Relaxed structures from a DFT study of these cases:
- (cyclopentadienyl)tris(dimethylamido)hafnium adsorbed on a full inhibitor layer of trimethoxy(propyl)silane (bound by Si(nPr)(OMe)3 → SiC5H13O2* + CH2O* + ½ H2; 2.0 per nm²) on bare W(110)
- the reaction HfCp(NMe2)3 → C11H22HfN3* + H* (by C-H scission; HfCp(NMe2)3 = (cyclopentadienyl)tris(dimethylamido)hafnium) at a full inhibitor layer of trimethoxy(propyl)silane (bound by Si(nPr)(OMe)3 → SiC5H13O2* + CH2O* + ½ H2; 2.0 per nm²) on bare W(110)
- the reaction [CH2O]* + HfCp(NMe2)3 → NMe2* + [CH2O]Hf(C5H5)(NMe2)2* (HfCp(NMe2)3 = (cyclopentadienyl)tris(dimethylamido)hafnium) at a full inhibitor layer of trimethoxy(propyl)silane (bound by Si(nPr)(OMe)3 → SiC5H13O2* + CH2O* + ½ H2; 2.0 per nm²) on bare W(110)
- the reaction HfCp(NMe2)3 → Hf(C5H5)(NMe2)2* + NMe2* (HfCp(NMe2)3 = (cyclopentadienyl)tris(dimethylamido)hafnium) at a full inhibitor layer of trimethoxy(propyl)silane (bound by Si(nPr)(OMe)3 → SiC5H13O2* + CH2O* + ½ H2; 2.0 per nm²) on bare W(110)
- (cyclopentadienyl)tris(dimethylamido)hafnium adsorbed on a full inhibitor layer of trimethoxy(propyl)silane (bound by Si(nPr)(OMe)3 → SiC5H13O2* + CH2O* + ½ H2; 2.0 per nm²), less one molecule per cell, on bare W(110)
- the reaction HfCp(NMe2)3 → C11H22HfN3* + H* (by C-H scission; HfCp(NMe2)3 = (cyclopentadienyl)tris(dimethylamido)hafnium) at a full inhibitor layer of trimethoxy(propyl)silane (bound by Si(nPr)(OMe)3 → SiC5H13O2* + CH2O* + ½ H2; 2.0 per nm²), less one molecule per cell, on bare W(110)

They can include metastable forms and reference structures, such as a clean host or a free molecule. Learned potentials proposed many of the starting structures, and made any amorphous part.

A slab (C29H68HfN3O9Si3W84), relaxed in r2SCAN+rVV10 with the first 42 atoms held:
197
Lattice="12.9382 0 0 -5.9863 11.47 0 0 0 30" pbc="T T F"
W 3.862 0.273 6
W 11.586 0.819 6
W 6.373 1.365 6
W 1.159 1.912 6
W 8.883 2.458 6
W 3.669 3.004 6
W -1.545 3.55 6
W 6.179 4.096 6
W 0.965 4.643 6
W 8.69 5.189 6
W 3.476 5.735 6
W -1.738 6.281 6
W 5.986 6.827 6
W 0.772 7.374 6
W 8.497 7.92 6
W 3.283 8.466 6
W -1.931 9.012 6
W 5.793 9.558 6
W 0.579 10.104 6
W -4.635 10.651 6
W 3.09 11.197 6
W 0 0 8.235
W 7.724 0.546 8.235
W 2.51 1.092 8.235
W 10.235 1.639 8.235
W 5.021 2.185 8.235
W -0.193 2.731 8.235
W 7.531 3.277 8.235
W 2.317 3.823 8.235
W 10.042 4.37 8.235
W 4.828 4.916 8.235
W -0.386 5.462 8.235
W 7.338 6.008 8.235
W 2.124 6.554 8.235
W -3.09 7.101 8.235
W 4.635 7.647 8.235
W -0.579 8.193 8.235
W 7.145 8.739 8.235
W 1.931 9.285 8.235
W -3.283 9.832 8.235
W 4.441 10.378 8.235
W -0.772 10.924 8.235
W 11.593 0.815 10.449
W 0.808 7.376 10.449
W -4.622 10.644 10.419
W 3.868 0.278 10.484
W 6.375 1.365 10.477
W 1.152 1.924 10.479
W 8.873 2.465 10.473
W 3.671 2.995 10.477
W -1.551 3.519 10.493
W 6.17 4.104 10.489
W 0.96 4.651 10.454
W 8.694 5.186 10.491
W 3.486 5.734 10.493
W -1.74 6.276 10.461
W 5.99 6.824 10.451
W 8.497 7.908 10.477
W 3.275 8.468 10.495
W -1.932 9.006 10.461
W 5.774 9.556 10.469
W 0.571 10.114 10.474
W 3.086 11.197 10.493
W 7.707 0.529 12.62
W 10.09 4.41 12.647
W 4.807 4.956 12.64
W -0.368 5.417 12.589
W -0.542 8.138 12.573
W 7.181 8.742 12.621
W -3.295 9.83 12.633
W 6.978 11.409 12.56
W 2.457 1.073 12.676
W 10.199 1.614 12.736
W 5.002 2.173 12.694
W -0.2 2.742 12.696
W 7.495 3.286 12.658
W 2.321 3.808 12.694
W 7.323 6.029 12.708
W 2.116 6.512 12.739
W -3.05 7.167 12.709
W 4.57 7.692 12.716
W 1.923 9.323 12.696
W 4.47 10.41 12.695
W -0.795 10.928 12.666
O 11.656 1.819 14.336
C -1.948 8.565 14.317
O -2.051 10.007 14.305
C 11.666 0.38 14.356
O 8.574 6.545 14.379
C 7.461 7.387 14.473
H -0.826 8.352 14.527
H 12.752 0.072 14.562
H 7.756 8.476 14.626
Si 9.238 2.644 14.838
Si 3.056 2.776 14.844
O 9.99 4.19 14.847
O 2.57 1.089 14.882
O 4.771 2.398 14.876
O 7.612 3.178 14.892
O 2.208 6.654 14.935
Si 3.389 7.937 14.929
O 2.242 9.274 14.866
H 11.142 0.001 15.238
H -2.434 8.15 15.202
H 6.79 7.076 15.27
H 6.209 4.534 15.501
H -1.893 5.786 15.536
H 0.217 6.729 15.482
H 0.757 10.51 15.524
H -4.357 10.869 15.536
H 6.34 1.298 15.564
H 4.753 0.502 15.732
C 5.291 1.451 15.811
H -1.101 4.205 15.786
C -2.054 4.744 15.809
H 1.057 5.2 15.772
C 1.159 6.285 15.816
H 6.107 9.32 15.842
C 1.248 9.589 15.839
C 1.891 0.39 15.912
C 7.156 4.13 15.862
H 0.499 8.799 15.898
H 7.884 4.937 15.972
H 0.981 0.923 16.213
H 3.238 11.394 16.295
H 3.55 5.256 16.47
C 9.603 2.025 16.589
H 10.692 1.953 16.694
C 2.762 3.253 16.664
H 2.544 0.283 16.782
H 5.198 1.854 16.824
H 1.698 3.486 16.796
H 7.007 3.617 16.816
H 10.438 4.696 16.804
H 1.386 6.606 16.837
H 5.723 6.994 16.819
C 3.843 8.076 16.791
H -3.632 8.429 16.835
H 1.709 9.723 16.819
H 7.863 0.802 16.941
C 6.122 9.127 16.919
C 8.953 0.712 17.008
H 4.676 4.107 17.138
H 3.527 9.075 17.113
C 3.625 4.411 17.162
H 7.16 9.033 17.245
H 2.948 2.375 17.297
H 9.291 2.821 17.28
H 3.194 7.377 17.331
C 5.286 7.899 17.257
H -1.057 7.911 17.442
H 5.701 10.008 17.414
C -3.274 7.72 17.568
H -1.798 10.297 17.582
C -1.924 7.446 17.888
H -0.14 10.613 18.128
H 5.303 7.741 18.343
C 9.33 0.294 18.424
H 7.763 6.901 18.393
C 8.844 6.912 18.395
C -1.204 10.707 18.405
H 10.414 0.181 18.522
H 4.564 0.315 18.461
C 3.27 4.849 18.578
H 2.231 5.188 18.634
H 2.882 10.814 18.711
H -5.472 11.351 18.823
H 3.91 5.663 18.927
C -1.907 6.478 18.918
H 9.015 1.049 19.149
C 9.689 6.148 19.229
H 2.192 0.162 19.334
H 3.375 4.016 19.278
H -1.023 6.071 19.387
C -4.75 11.206 19.644
H 6.279 9.355 19.712
N -1.497 10.048 19.657
Hf -2.94 8.627 19.88
H 9.366 5.45 19.988
N -4.603 9.809 19.986
H 0.867 0.323 20.5
C 7.085 9.248 20.453
H 0.42 10.405 20.48
H 7.192 8.181 20.677
C -0.646 10.557 20.714
H 5.195 0.169 20.86
H 6.746 9.742 21.377
H -1.821 6.088 21.621
H -0.859 10.054 21.657
N -2.72 7.981 21.804
C -2.188 6.768 22.387
H -3.582 9.797 22.446
C -3.177 8.873 22.862
H -2.949 6.238 22.979
H -1.352 6.988 23.067
H -3.962 8.402 23.473
H -2.353 9.138 23.541

A slab (C29H68HfN3O9Si3W84), relaxed in r2SCAN+rVV10 with the first 42 atoms held:
197
Lattice="12.9382 0 0 -5.9863 11.47 0 0 0 30" pbc="T T F"
W 3.862 0.273 6
W 11.586 0.819 6
W 6.373 1.365 6
W 1.159 1.912 6
W 8.883 2.458 6
W 3.669 3.004 6
W -1.545 3.55 6
W 6.179 4.096 6
W 0.965 4.643 6
W 8.69 5.189 6
W 3.476 5.735 6
W -1.738 6.281 6
W 5.986 6.827 6
W 0.772 7.374 6
W 8.497 7.92 6
W 3.283 8.466 6
W -1.931 9.012 6
W 5.793 9.558 6
W 0.579 10.104 6
W -4.635 10.651 6
W 3.09 11.197 6
W 0 0 8.235
W 7.724 0.546 8.235
W 2.51 1.092 8.235
W 10.235 1.639 8.235
W 5.021 2.185 8.235
W -0.193 2.731 8.235
W 7.531 3.277 8.235
W 2.317 3.823 8.235
W 10.042 4.37 8.235
W 4.828 4.916 8.235
W -0.386 5.462 8.235
W 7.338 6.008 8.235
W 2.124 6.554 8.235
W -3.09 7.101 8.235
W 4.635 7.647 8.235
W -0.579 8.193 8.235
W 7.145 8.739 8.235
W 1.931 9.285 8.235
W -3.283 9.832 8.235
W 4.441 10.378 8.235
W -0.772 10.924 8.235
W 5.994 6.823 10.444
W -4.622 10.644 10.419
W 3.868 0.277 10.484
W 11.593 0.813 10.45
W 6.377 1.366 10.479
W 1.151 1.922 10.478
W 8.872 2.467 10.476
W 3.673 2.994 10.474
W -1.552 3.518 10.494
W 6.172 4.106 10.492
W 0.959 4.651 10.452
W 8.693 5.186 10.494
W 3.483 5.734 10.489
W -1.742 6.275 10.465
W 0.806 7.374 10.452
W 8.496 7.907 10.478
W 3.271 8.47 10.488
W -1.932 9.003 10.464
W 5.775 9.559 10.464
W 0.569 10.113 10.476
W 3.086 11.201 10.495
W 7.707 0.53 12.621
W 4.807 4.953 12.641
W -0.365 5.412 12.59
W -0.541 8.133 12.581
W 7.173 8.742 12.62
W -3.302 9.832 12.633
W 6.983 11.405 12.558
W 2.459 1.071 12.678
W 10.194 1.622 12.744
W 5.011 2.173 12.688
W -0.198 2.735 12.695
W 7.503 3.288 12.669
W 2.322 3.808 12.676
W 10.087 4.412 12.654
W 7.322 6.032 12.722
W 2.113 6.502 12.744
W -3.065 7.167 12.714
W 4.578 7.684 12.669
W 1.926 9.318 12.692
W 4.474 10.411 12.695
W -0.793 10.924 12.667
O 11.677 1.784 14.331
C -1.966 8.552 14.308
O -2.062 9.998 14.298
C 11.673 0.341 14.355
O 8.526 6.569 14.417
C 7.406 7.409 14.494
H -0.846 8.343 14.536
H 12.756 0.025 14.564
H 7.686 8.503 14.655
Si 3.102 2.771 14.803
O 2.624 1.091 14.89
O 4.802 2.382 14.9
Si 9.281 2.675 14.853
O 7.641 3.15 14.914
O 9.997 4.247 14.865
Si 3.425 7.917 14.857
O 2.329 9.273 14.872
O 2.251 6.645 14.977
H -2.459 8.14 15.189
H 5.163 11.438 15.241
H 6.718 7.097 15.282
H -1.784 5.805 15.487
H 4.803 0.426 15.62
H 6.37 1.277 15.574
H 6.13 4.324 15.614
H 0.339 7.169 15.604
H -4.337 10.921 15.607
H 1.202 10.76 15.691
C 5.308 1.38 15.791
H -1.081 4.193 15.778
C -2.003 4.782 15.794
H 0.483 9.155 15.829
C 1.859 0.479 15.911
C 7.142 4.053 15.908
H 0.829 5.494 15.878
C 1.171 6.528 15.898
C 1.418 9.71 15.879
H 7.772 4.945 15.955
H 0.916 1.016 16.069
H 4.991 5.967 16.163
H 2.678 4.567 16.319
H 3.296 11.463 16.323
H 1.502 3.305 16.525
C 2.586 3.49 16.477
H 5.15 8.574 16.451
C 9.701 2.085 16.605
C 4.252 7.952 16.567
H 10.793 2.018 16.67
H -2.154 9.904 16.724
H 2.424 0.465 16.847
H 5.166 1.704 16.825
H -2.434 4.786 16.798
H 7.125 3.542 16.875
H 1.509 6.793 16.905
H 1.868 9.588 16.868
C 4.64 6.544 17.028
C 9.075 0.775 17.062
H 7.985 0.877 17.086
H -3.723 7.751 17.111
H 9.411 2.888 17.297
H 3.642 8.445 17.336
H 6.888 10.658 17.291
H 3.741 6.026 17.37
C -2.024 9.154 17.492
C -2.858 8.024 17.7
H 7.5 9.041 17.668
C 3.227 3.141 17.822
H 4.282 3.438 17.813
H 6.641 6.92 17.783
H 3.214 2.061 17.996
C 5.69 6.506 18.13
C 7.163 9.978 18.113
H 10.655 0.198 18.425
C 9.57 0.328 18.432
H 5.877 5.482 18.469
C -0.989 9.108 18.451
H 0.63 1.072 18.552
H -0.194 9.829 18.565
H 6.234 9.761 18.665
H 3.136 10.848 18.739
C -2.332 7.284 18.785
H 2.539 4.919 18.864
H 4.618 0.397 19.035
H 1.469 3.529 19.028
C 2.518 3.833 18.983
H 5.376 7.094 18.997
N -4.762 10.553 18.974
H 9.333 1.073 19.197
H -2.751 6.379 19.198
C -1.179 7.954 19.252
C 0.814 0.405 19.411
Hf -3.161 9.526 19.73
H 2.98 3.593 19.945
H -0.124 0.366 19.987
H 1.58 0.86 20.04
C 4.642 0.502 20.123
H -0.552 7.651 20.078
H 5.691 0.412 20.449
H 4.318 1.529 20.354
N -2.201 10.996 20.764
H 6.977 9.302 20.98
N -4.054 8.451 21.214
H 6.963 7.578 21.402
C 7.48 8.536 21.57
H 9.098 6.436 21.843
H -2.333 7.368 21.763
C -3.396 7.432 22.003
C -2.216 11.193 22.2
H 3.392 0.724 22.46
H 7.354 8.786 22.634
H -1.208 11.11 22.633
H -2.858 10.454 22.679
H -3.476 7.649 23.079

A slab (C29H68HfN3O9Si3W84), relaxed in r2SCAN+rVV10 with the first 42 atoms held:
197
Lattice="12.9382 0 0 -5.9863 11.47 0 0 0 30" pbc="T T F"
W 3.862 0.273 6
W 11.586 0.819 6
W 6.373 1.365 6
W 1.159 1.912 6
W 8.883 2.458 6
W 3.669 3.004 6
W -1.545 3.55 6
W 6.179 4.096 6
W 0.965 4.643 6
W 8.69 5.189 6
W 3.476 5.735 6
W -1.738 6.281 6
W 5.986 6.827 6
W 0.772 7.374 6
W 8.497 7.92 6
W 3.283 8.466 6
W -1.931 9.012 6
W 5.793 9.558 6
W 0.579 10.104 6
W -4.635 10.651 6
W 3.09 11.197 6
W 0 0 8.235
W 7.724 0.546 8.235
W 2.51 1.092 8.235
W 10.235 1.639 8.235
W 5.021 2.185 8.235
W -0.193 2.731 8.235
W 7.531 3.277 8.235
W 2.317 3.823 8.235
W 10.042 4.37 8.235
W 4.828 4.916 8.235
W -0.386 5.462 8.235
W 7.338 6.008 8.235
W 2.124 6.554 8.235
W -3.09 7.101 8.235
W 4.635 7.647 8.235
W -0.579 8.193 8.235
W 7.145 8.739 8.235
W 1.931 9.285 8.235
W -3.283 9.832 8.235
W 4.441 10.378 8.235
W -0.772 10.924 8.235
W 0.95 4.64 10.441
W 0.806 7.383 10.446
W -4.621 10.643 10.414
W 3.87 0.272 10.488
W 11.59 0.812 10.457
W 6.368 1.362 10.487
W 1.152 1.924 10.481
W 8.866 2.465 10.474
W 3.665 2.985 10.473
W -1.554 3.525 10.49
W 6.173 4.104 10.481
W 8.693 5.188 10.49
W 3.481 5.733 10.468
W -1.737 6.277 10.47
W 5.979 6.834 10.463
W 8.5 7.903 10.483
W 3.295 8.494 10.496
W -1.924 9.003 10.47
W 5.788 9.558 10.465
W 0.581 10.108 10.493
W 3.078 11.206 10.499
W 7.708 0.512 12.638
W 10.09 4.417 12.644
W 4.82 4.924 12.591
W -0.376 5.413 12.611
W 2.135 6.542 12.586
W -0.534 8.134 12.601
W 7.188 8.745 12.615
W -3.301 9.826 12.63
W 6.965 11.401 12.568
W 2.453 1.077 12.673
W 10.194 1.621 12.723
W 4.983 2.173 12.702
W -0.219 2.743 12.686
W 7.478 3.279 12.651
W 2.311 3.809 12.722
W 7.352 6.031 12.719
W -3.042 7.166 12.722
W 4.598 7.62 12.686
W 1.94 9.285 12.742
W -0.792 10.928 12.678
W 4.457 10.401 12.794
H 1.383 5.223 13.747
O 11.667 1.89 14.326
C -1.945 8.559 14.339
O -2.066 9.999 14.309
C 11.725 0.461 14.382
O 8.557 6.552 14.419
H -0.098 0.202 14.537
C 7.431 7.384 14.488
H -0.836 8.351 14.6
H 7.703 8.475 14.655
Si 9.159 2.63 14.79
O 2.535 1.076 14.915
Si 2.996 2.754 14.855
O 7.547 3.198 14.886
O 9.966 4.141 14.882
O 4.443 7.63 14.916
Si 3.865 9.254 14.916
O 4.706 2.429 14.99
O 2.149 9.031 15.101
H -2.484 8.143 15.197
H 11.272 0.118 15.307
H 6.262 4.715 15.31
H 6.738 7.07 15.273
H -1.093 4.789 15.419
H 4.462 5.659 15.458
H 4.796 0.431 15.582
H -4.28 10.801 15.567
H 1.605 10.978 15.592
H 6.293 1.384 15.732
H 2.914 6.471 15.698
C 7.101 4.212 15.79
C 3.998 6.596 15.774
H 0.347 9.747 15.768
C 5.211 1.404 15.856
C -2.084 4.641 15.864
C 1.41 9.946 15.909
C 1.979 0.31 15.964
H 7.897 4.937 15.973
H 0.863 6.988 16.028
H 6.488 9.896 16.024
H -2.473 5.599 16.224
H 9.188 0.746 16.283
H 1.09 0.798 16.379
H 1.234 3.1 16.417
H 2.23 4.515 16.382
C 9.459 1.789 16.461
C 2.282 3.426 16.5
H -0.953 7.066 16.453
H 10.543 1.779 16.63
H 6.778 3.744 16.718
H -2 3.936 16.695
C 4.427 9.728 16.679
H 2.718 0.176 16.76
H 4.285 6.83 16.805
C 0.078 7.074 16.773
H 4.962 1.638 16.896
C 5.934 9.581 16.915
H 4.128 10.75 16.919
H 6.184 8.523 17.046
H -2.546 9.135 17.012
H 1.676 9.823 16.965
H 8.728 7.322 17.165
H 4.849 3.739 17.393
H 3.883 9.102 17.401
H 7.671 2.04 17.639
C 8.74 2.258 17.728
H 8.807 3.346 17.835
H 2.344 7.812 17.774
C 2.843 3.09 17.887
H 3.027 2.016 17.979
H 6.18 11.446 17.986
N 0.339 7.251 18.06
C -2.457 9.1 18.106
C 6.415 10.386 18.117
C 4.122 3.858 18.198
H 3.923 4.929 18.286
C 8.846 7.348 18.259
H -1.423 9.395 18.344
H 7.496 10.302 18.261
H 2.119 6.177 18.413
C 1.739 7.206 18.451
H -3.119 9.87 18.526
H -0.172 4.327 18.566
H 8.638 6.35 18.646
N -2.764 7.775 18.635
H 2.096 3.322 18.659
H 10.113 4.631 18.694
H 8.082 8.031 18.653
H 9.193 0.502 18.917
C 9.287 1.59 18.985
H 5.924 10.055 19.038
H 10.347 1.82 19.118
H 4.584 3.527 19.131
C -0.731 4.681 19.422
C -2.13 4.842 19.49
H 1.865 7.591 19.465
Hf -1.121 7.156 19.611
H 8.759 1.921 19.883
H -2.136 9.936 20.611
C -0.187 5.107 20.66
C -2.457 5.372 20.763
H 0.863 5.106 20.921
N -0.549 8.595 20.951
H 9.489 5.616 21.114
H -0.604 10.71 21.053
C -1.246 9.834 21.232
C -1.253 5.528 21.491
H 1.078 7.476 21.694
H 1.305 9.227 21.748
C 0.562 8.424 21.865
H -1.568 9.878 22.283
H -1.161 5.919 22.492
H 0.231 8.437 22.915

A slab (C29H68HfN3O9Si3W84), relaxed in r2SCAN+rVV10 with the first 42 atoms held:
197
Lattice="12.9382 0 0 -5.9863 11.47 0 0 0 30" pbc="T T F"
W 3.862 0.273 6
W 11.586 0.819 6
W 6.373 1.365 6
W 1.159 1.912 6
W 8.883 2.458 6
W 3.669 3.004 6
W -1.545 3.55 6
W 6.179 4.096 6
W 0.965 4.643 6
W 8.69 5.189 6
W 3.476 5.735 6
W -1.738 6.281 6
W 5.986 6.827 6
W 0.772 7.374 6
W 8.497 7.92 6
W 3.283 8.466 6
W -1.931 9.012 6
W 5.793 9.558 6
W 0.579 10.104 6
W -4.635 10.651 6
W 3.09 11.197 6
W 0 0 8.235
W 7.724 0.546 8.235
W 2.51 1.092 8.235
W 10.235 1.639 8.235
W 5.021 2.185 8.235
W -0.193 2.731 8.235
W 7.531 3.277 8.235
W 2.317 3.823 8.235
W 10.042 4.37 8.235
W 4.828 4.916 8.235
W -0.386 5.462 8.235
W 7.338 6.008 8.235
W 2.124 6.554 8.235
W -3.09 7.101 8.235
W 4.635 7.647 8.235
W -0.579 8.193 8.235
W 7.145 8.739 8.235
W 1.931 9.285 8.235
W -3.283 9.832 8.235
W 4.441 10.378 8.235
W -0.772 10.924 8.235
W 0.95 4.641 10.443
W 0.807 7.38 10.439
W -4.622 10.645 10.414
W 3.87 0.274 10.484
W 11.588 0.813 10.458
W 6.372 1.363 10.483
W 1.152 1.922 10.478
W 8.87 2.463 10.474
W 3.664 2.988 10.474
W -1.556 3.527 10.491
W 6.174 4.103 10.482
W 8.693 5.191 10.489
W 3.483 5.728 10.471
W -1.738 6.282 10.467
W 5.979 6.835 10.467
W 8.498 7.904 10.483
W 3.296 8.493 10.499
W -1.926 9.004 10.47
W 5.787 9.56 10.467
W 0.581 10.108 10.492
W 3.08 11.206 10.503
W 7.718 0.512 12.639
W 7.486 3.281 12.65
W 10.083 4.42 12.638
W 4.813 4.929 12.596
W -0.353 5.447 12.615
W 2.133 6.546 12.571
W -0.531 8.118 12.603
W 7.184 8.744 12.618
W -3.304 9.828 12.624
W 6.967 11.414 12.567
W 2.461 1.079 12.665
W 10.209 1.627 12.745
W 4.996 2.162 12.695
W -0.221 2.746 12.679
W 2.322 3.817 12.741
W 7.348 6.032 12.718
W -3.045 7.169 12.728
W 4.602 7.628 12.696
W 1.939 9.292 12.742
W -0.787 10.928 12.667
W 4.458 10.403 12.794
H 0.632 4.083 13.771
O 11.658 1.903 14.347
C -1.923 8.572 14.332
O -2.035 10.012 14.282
C 11.726 0.476 14.388
O 8.541 6.558 14.419
H -0.095 0.219 14.543
C 7.415 7.392 14.49
H -0.812 8.36 14.589
H 7.693 8.482 14.658
Si 9.169 2.67 14.818
O 2.518 1.104 14.895
O 4.786 2.381 14.934
Si 3.089 2.753 14.854
O 7.548 3.218 14.881
O 9.968 4.187 14.871
O 4.402 7.63 14.937
Si 3.836 9.254 14.909
O 2.114 9.038 15.065
H 6.269 4.759 15.246
H -2.455 8.18 15.2
H 11.266 0.114 15.303
H -1.284 5.254 15.325
H 6.725 7.083 15.278
H 4.437 5.683 15.548
H -4.244 10.796 15.532
H 4.888 0.422 15.632
H 2.84 6.43 15.611
H 1.596 10.987 15.573
H 0.314 9.775 15.726
H 6.373 1.397 15.759
C 7.049 4.213 15.78
C -2.069 4.697 15.844
C 3.908 6.607 15.787
C 5.288 1.414 15.859
C 1.379 9.955 15.876
C 2.08 0.273 15.957
H 7.845 4.907 16.055
H 6.437 9.901 16.092
H 0.555 2.895 16.198
H 0.683 7.159 16.19
H -1.611 3.883 16.407
H 0.949 4.574 16.379
H 1.255 0.746 16.5
H 8.989 0.92 16.49
C 9.474 1.901 16.523
H -2.604 5.371 16.522
H 2.902 0.071 16.65
H 10.549 1.695 16.581
C 2.651 3.276 16.63
H -1.134 7.204 16.623
H 6.627 3.727 16.661
H -3.756 7.441 16.678
C 4.346 9.768 16.672
C 1.16 3.585 16.8
H 4.082 6.886 16.832
H 5.013 1.706 16.878
H 3.256 4.136 16.938
C -0.102 7.17 16.942
H 1.633 9.813 16.931
H 4.038 10.798 16.865
C 5.843 9.624 16.971
H 6.078 8.569 17.153
H 2.932 2.454 17.304
H -2.802 8.785 17.35
H 3.772 9.162 17.387
C -3.583 8.052 17.575
C 9.033 2.614 17.807
H 9.331 3.666 17.793
H 8.426 8.604 17.772
H 7.941 2.609 17.873
H 12.059 0.061 17.966
H 8.337 5.738 18.118
H 2.004 6.163 18.149
N 0.167 7.193 18.245
H 2.14 7.925 18.162
C 6.273 10.473 18.163
C 0.701 3.521 18.253
H -0.33 3.871 18.374
H 7.34 10.376 18.382
H -0.267 11.142 18.458
H 0.758 2.497 18.636
C 1.582 7.079 18.578
N -3.219 7.214 18.715
H 1.34 4.138 18.89
H -2.71 11.221 18.938
C 8.616 6.322 19.006
H 9.332 0.891 19.095
C 9.608 1.949 19.054
H 10.701 2 19.052
H 5.715 10.199 19.062
H 0.686 9.822 19.153
H 7.719 6.885 19.307
C -0.188 10.458 19.319
N -1.385 9.658 19.467
Hf -1.43 7.625 19.604
H 1.727 7.065 19.656
C -2.54 10.488 19.743
H 8.863 5.62 19.801
H -3.443 9.878 19.833
H 9.248 2.425 19.97
H 0.008 11.077 20.208
H -2.165 4.715 20.726
H 0.438 5.281 20.708
H -2.423 11.058 20.678
C -1.716 5.613 21.124
C -0.337 5.915 21.109
C -2.398 6.704 21.718
C -0.16 7.192 21.7
H 0.779 7.707 21.842
H -3.465 6.786 21.859
C -1.438 7.681 22.077
H -1.641 8.63 22.548

A slab (C18H45O9Si3W84), relaxed in r2SCAN+rVV10 with the first 42 atoms held:
159
Lattice="12.9382 0 0 -5.9863 11.47 0 0 0 27.5" pbc="T T F"
W 3.862 0.273 6
W 11.586 0.819 6
W 6.373 1.365 6
W 1.159 1.912 6
W 8.883 2.458 6
W 3.669 3.004 6
W -1.545 3.55 6
W 6.179 4.096 6
W 0.965 4.643 6
W 8.69 5.189 6
W 3.476 5.735 6
W -1.738 6.281 6
W 5.986 6.827 6
W 0.772 7.374 6
W 8.497 7.92 6
W 3.283 8.466 6
W -1.931 9.012 6
W 5.793 9.558 6
W 0.579 10.104 6
W -4.635 10.651 6
W 3.09 11.197 6
W 0 0 8.235
W 7.724 0.546 8.235
W 2.51 1.092 8.235
W 10.235 1.639 8.235
W 5.021 2.185 8.235
W -0.193 2.731 8.235
W 7.531 3.277 8.235
W 2.317 3.823 8.235
W 10.042 4.37 8.235
W 4.828 4.916 8.235
W -0.386 5.462 8.235
W 7.338 6.008 8.235
W 2.124 6.554 8.235
W -3.09 7.101 8.235
W 4.635 7.647 8.235
W -0.579 8.193 8.235
W 7.145 8.739 8.235
W 1.931 9.285 8.235
W -3.283 9.832 8.235
W 4.441 10.378 8.235
W -0.772 10.924 8.235
W 0.951 4.639 10.437
W 0.803 7.381 10.445
W -4.623 10.645 10.415
W 3.871 0.272 10.486
W 11.588 0.814 10.461
W 6.374 1.36 10.481
W 1.15 1.922 10.479
W 8.871 2.466 10.476
W 3.667 2.984 10.471
W -1.553 3.527 10.491
W 6.174 4.101 10.481
W 8.692 5.191 10.488
W 3.482 5.732 10.468
W -1.74 6.28 10.464
W 5.977 6.834 10.466
W 8.496 7.906 10.482
W 3.295 8.493 10.499
W -1.929 9.003 10.472
W 5.784 9.56 10.465
W 0.58 10.107 10.492
W 3.08 11.206 10.501
W 7.715 0.51 12.636
W 10.093 4.432 12.641
W 4.81 4.919 12.597
W -0.354 5.422 12.597
W 2.12 6.519 12.574
W -0.538 8.12 12.601
W 7.176 8.75 12.614
W -3.308 9.834 12.629
W 6.964 11.408 12.569
W 2.457 1.077 12.679
W 10.199 1.634 12.739
W 5.005 2.158 12.697
W -0.199 2.762 12.69
W 7.489 3.28 12.653
W 2.321 3.814 12.689
W 7.346 6.025 12.71
W -3.052 7.171 12.731
W 4.593 7.625 12.692
W 1.933 9.292 12.746
W -0.791 10.915 12.673
W 4.451 10.405 12.794
O 11.684 1.902 14.326
O -2.041 9.979 14.284
C 11.726 0.473 14.384
O 8.524 6.556 14.409
C -1.947 8.531 14.356
H -0.102 0.196 14.546
C 7.4 7.39 14.48
H -0.842 8.301 14.604
H 7.678 8.479 14.651
Si 9.194 2.703 14.819
Si 3.065 2.774 14.825
O 2.553 1.102 14.894
O 4.773 2.392 14.909
O 7.567 3.23 14.882
O 9.987 4.223 14.87
O 4.384 7.622 14.922
Si 3.822 9.25 14.91
O 2.105 9.005 15.025
H -2.468 8.161 15.246
H 11.26 0.131 15.304
H 6.263 4.746 15.266
H 6.705 7.078 15.261
H -1.223 5.216 15.357
H 4.383 5.68 15.547
H 2.784 6.437 15.537
H 4.846 0.444 15.64
H -4.251 10.833 15.583
H 6.351 1.393 15.735
H 0.274 9.67 15.666
C 5.268 1.43 15.847
C 7.051 4.206 15.794
C 3.845 6.605 15.758
H 1.578 10.849 15.838
C -2.096 4.786 15.857
C 1.325 9.786 15.929
C 2.005 0.35 15.963
H 1.076 4.721 16.005
H 7.834 4.907 16.084
H 6.416 9.846 16.052
H 1.115 0.844 16.369
H 9.079 0.912 16.436
H 0.522 3.128 16.406
H -2.637 5.575 16.388
C 9.511 1.915 16.507
H 10.594 1.761 16.579
C 2.66 3.384 16.576
H -1.764 4.016 16.554
H 6.635 3.7 16.666
C 1.23 3.905 16.719
C 4.338 9.744 16.672
H 2.746 0.233 16.759
H 3.372 4.173 16.845
H 3.974 6.89 16.807
H 5.007 1.746 16.862
C 5.837 9.538 16.931
H 4.074 10.784 16.877
H 6.04 8.469 17.047
H 1.499 9.447 16.953
H 2.83 2.572 17.295
H 3.756 9.153 17.391
C 9.007 2.571 17.799
H 9.209 3.647 17.802
H 7.92 2.468 17.859
H 6.185 11.373 18.027
C 0.9 4.367 18.132
H -0.124 4.743 18.21
C 6.337 10.297 18.153
H 7.402 10.127 18.328
H 1.572 5.17 18.446
H 1.011 3.55 18.85
C 9.641 1.938 19.033
H 10.725 2.081 19.027
H 9.455 0.861 19.056
H 5.795 9.996 19.054
H 9.25 2.369 19.957
